Relaxed surfaces of Rb2MgWAs2O10 (P1)

Miller indices refer to the conventional cell with roughly a = 9.5 Å, b = 9.5 Å, c = 11.1 Å, alpha = 90.4°, beta = 90.7°, gamma = 90.2°. A slab's termination, or an adsorbate's site, needn't be the most stable one. Unless it was free, the lattice is the bulk crystal's, which may come from another functional.

A (101) slab (16 As, 8 Mg, 80 O, 16 Rb and 8 W atoms), relaxed in r2SCAN with the first 76 atoms held:
128
Lattice="9.6245 0 0 -0.0619 14.5811 0 0 0 29.9353" pbc="T T F"
O 2.602 6.006 9.842
O 4.996 7.039 9.838
O 2.431 11.165 9.792
O 5.369 14.426 9.824
W 6.401 1.677 9.999
As 0.938 5.537 10.016
As 5.692 8.521 10.339
O 0.177 7.012 10.425
O 7.367 8.062 10.446
W 1.529 12.569 10.355
O 7.346 3.056 10.574
O 0.599 14.422 10.665
O 7.683 0.398 10.811
O 9.423 11.702 10.82
O 0.761 4.399 11.204
Rb 2.586 2.233 11.381
As 9.128 0.396 11.779
O 5.352 1.607 11.785
O 9.435 9.197 11.79
O 7.883 5.703 11.879
O 5.086 8.826 11.852
W 8.474 7.37 11.957
O 2.015 12.577 12.054
O 9.556 1.952 12.175
Mg 8.574 3.714 12.19
As 8.864 10.761 12.17
O 7.209 10.816 12.253
Rb 5.662 13.258 12.339
Rb 4.456 6.028 12.441
Rb 2.554 9.624 12.459
O 0.393 6.961 13.129
O 8.932 13.968 13.09
O 7.41 8.016 13.215
As 5.585 2.309 13.331
O 7.165 2.753 13.548
O 4.443 3.496 13.546
Mg 5.999 9.511 13.517
O 0.047 11.207 13.547
O 4.805 11.079 13.786
O 9.277 4.423 13.973
Mg 1.075 12.852 13.95
O 2.351 5.155 14.058
As 0.776 5.63 14.187
O 5.131 0.932 14.303
O 2.373 14.462 14.257
O 4.262 8.402 14.445
Rb 9.608 1.908 15.064
O 2.38 11.464 15.102
As 4.033 11.608 15.158
Mg 3.71 4.135 15.367
Rb 0.15 9.225 15.352
O 6.845 9.831 15.446
O 4.531 13.219 15.374
W 3.587 0.467 15.462
O 4.716 5.885 15.489
O 3.024 2.13 15.604
O 0.461 6.374 15.698
O 0.23 13.355 15.68
As 4.283 7.455 15.805
Rb 7.357 5.347 15.925
Rb 7.164 13.661 15.911
O 5.459 3.378 16.36
O 4.656 10.829 16.59
O 2.777 7.505 16.674
O 2.422 4.823 16.929
O 4.987 0.697 16.975
O 5.36 8.085 16.961
O 2.531 14.246 16.979
W 6.33 9.917 17.136
As 0.867 13.776 17.153
As 5.682 2.179 17.475
W 1.519 6.228 17.492
O 0.168 0.67 17.562
O 7.358 1.721 17.583
O 7.275 11.296 17.711
O 0.59 8.08 17.802
O 5.622 3.09 6.648
O 9.213 10.615 6.864
O 2.43 10.95 6.916
O 2.478 6.513 6.99
O 5.153 7.387 7.108
As 0.927 11.395 7.334
O 3.865 0.287 7.432
O 2.784 2.949 7.439
As 4.435 3.248 7.734
Mg 2.16 4.75 7.653
Rb 0.231 7.967 7.71
Rb 0.916 1.01 7.861
W 3.815 7.016 8.125
O 4.259 4.934 8.163
O 4.65 12.3 8.327
O 0.617 12.697 8.333
O 7.139 1.471 8.448
O 0.399 5.008 8.489
Rb 7.102 5.141 8.526
O 3.142 8.636 8.515
Mg 3.858 10.496 8.502
As 4.234 13.887 8.653
Rb 7.302 12.167 8.945
O 4.791 2.573 9.322
O 5.571 9.811 9.293
O 2.785 13.803 9.686
O 7.615 8.699 17.832
O 9.49 5.356 18.145
O 0.778 12.571 18.295
Rb 2.476 10.198 18.409
As 9.017 8.572 18.925
O 5.16 2.639 19.032
O 7.931 13.776 18.986
Rb 2.271 2.837 19.099
O 2.262 6.367 19.05
O 5.386 9.815 19.146
Mg 8.662 11.915 19.065
O 9 2.926 19.162
W 8.651 0.843 19.305
O 9.447 10.138 19.324
Rb 5.737 6.887 19.606
As 9.155 4.601 19.685
Mg 6.911 3.052 19.826
Rb 4.97 14.442 19.937
O 7.506 4.852 20.03
O 8.53 7.556 20.099
As 5.689 11.053 20.221
O 0.406 0.557 20.295
O 7.339 1.318 20.482
O 7.19 11.525 20.612
O 0.706 4.698 20.794
O 4.354 11.781 20.774

A (101) slab (16 As, 8 Mg, 80 O, 16 Rb and 8 W atoms), relaxed in r2SCAN with the first 40 atoms held:
128
Lattice="9.6245 0 0 -0.0619 14.5811 0 0 0 29.9353" pbc="T T F"
O 5.622 3.09 6.645
O 9.213 10.615 6.861
O 2.43 10.95 6.913
O 2.478 6.513 6.987
O 5.153 7.387 7.105
As 0.927 11.395 7.331
O 3.865 0.287 7.429
O 2.784 2.949 7.436
As 4.435 3.248 7.731
Mg 2.16 4.75 7.65
Rb 0.231 7.967 7.707
Rb 0.916 1.01 7.858
W 3.815 7.016 8.122
O 4.259 4.934 8.16
O 4.65 12.3 8.324
O 0.617 12.697 8.33
O 7.139 1.471 8.445
O 0.399 5.008 8.485
Rb 7.102 5.141 8.523
O 3.142 8.636 8.512
Mg 3.858 10.496 8.499
As 4.234 13.887 8.65
Rb 7.302 12.167 8.942
O 4.791 2.573 9.319
O 5.571 9.811 9.29
O 2.785 13.803 9.683
O 2.602 6.006 9.839
O 4.996 7.039 9.835
O 2.431 11.165 9.789
O 5.369 14.426 9.821
W 6.401 1.677 9.996
As 0.938 5.537 10.013
As 5.692 8.521 10.336
O 0.177 7.012 10.422
O 7.367 8.062 10.443
W 1.529 12.569 10.352
O 7.346 3.056 10.571
O 0.599 14.422 10.662
O 7.683 0.398 10.808
O 9.423 11.702 10.817
O 0.679 4.359 11.152
Rb 2.586 2.253 11.367
As 9.106 0.397 11.765
O 5.335 1.553 11.846
O 5.027 8.831 11.815
O 9.418 9.205 11.78
O 7.851 5.703 11.901
W 8.442 7.363 11.954
O 1.994 12.523 12.037
O 9.54 1.934 12.226
Mg 8.557 3.709 12.168
O 7.178 10.849 12.197
As 8.835 10.754 12.161
Rb 4.409 5.941 12.29
Rb 2.498 9.541 12.402
Rb 5.688 13.312 12.413
O 8.947 13.942 13.067
O 0.328 6.979 13.17
O 7.367 8.058 13.175
As 5.542 2.301 13.354
Mg 5.956 9.574 13.396
O 4.341 3.44 13.511
O 7.098 2.805 13.616
O -0.005 11.198 13.554
O 4.691 11.1 13.732
O 9.279 4.399 13.971
O 2.325 5.245 14.015
Mg 0.972 12.872 13.975
As 0.732 5.644 14.226
O 2.397 14.376 14.238
O 4.34 8.429 14.342
O 5.126 0.953 14.42
Rb 9.467 1.874 15.125
O 2.308 11.508 15.126
As 3.967 11.606 15.14
Mg 3.618 4.158 15.258
O 6.826 9.972 15.29
O 4.769 5.872 15.352
Rb 0.269 9.163 15.365
O 4.548 13.175 15.445
W 3.55 0.435 15.466
O 2.88 2.059 15.589
As 4.25 7.411 15.632
O 0.131 13.52 15.731
O 0.413 6.311 15.762
Rb 7.395 5.112 16.024
Rb 7.052 13.836 16.294
O 5.168 3.442 16.369
O 2.748 7.548 16.422
O 4.571 10.643 16.488
O 2.439 4.783 16.792
O 5.394 8.03 16.842
W 6.26 9.727 16.92
O 2.53 14.172 16.965
O 4.811 0.762 17.131
As 0.888 13.751 17.194
As 5.552 2.259 17.457
W 1.682 6.196 17.543
O 7.847 8.884 17.486
O 7.229 2.071 17.616
O 6.843 11.382 17.835
O 0.354 0.655 17.854
O 0.658 7.95 17.942
O 0.742 12.47 18.24
O 0.19 5.238 18.297
Rb 2.566 10.273 18.527
Rb 2.427 2.643 18.716
As 8.977 8.567 18.846
O 2.712 6.37 18.917
O 5.485 9.603 18.941
O 5.151 2.697 19.066
O 9.327 2.755 19.199
Mg 8.679 11.882 19.199
O 8.098 13.803 19.164
O 9.469 10.091 19.293
As 5.9 11.202 19.411
Mg 7.05 2.938 19.53
O 4.565 12.141 19.526
W 8.957 0.769 19.63
As 9.37 4.426 19.79
Rb 5.619 6.777 19.806
O 8.249 7.562 19.888
O 7.712 4.69 19.957
O 7.139 11.437 20.478
Rb 5.177 14.549 20.545
O 7.581 1.423 20.614
O 0.571 0.346 20.733
O 0.879 4.601 20.927
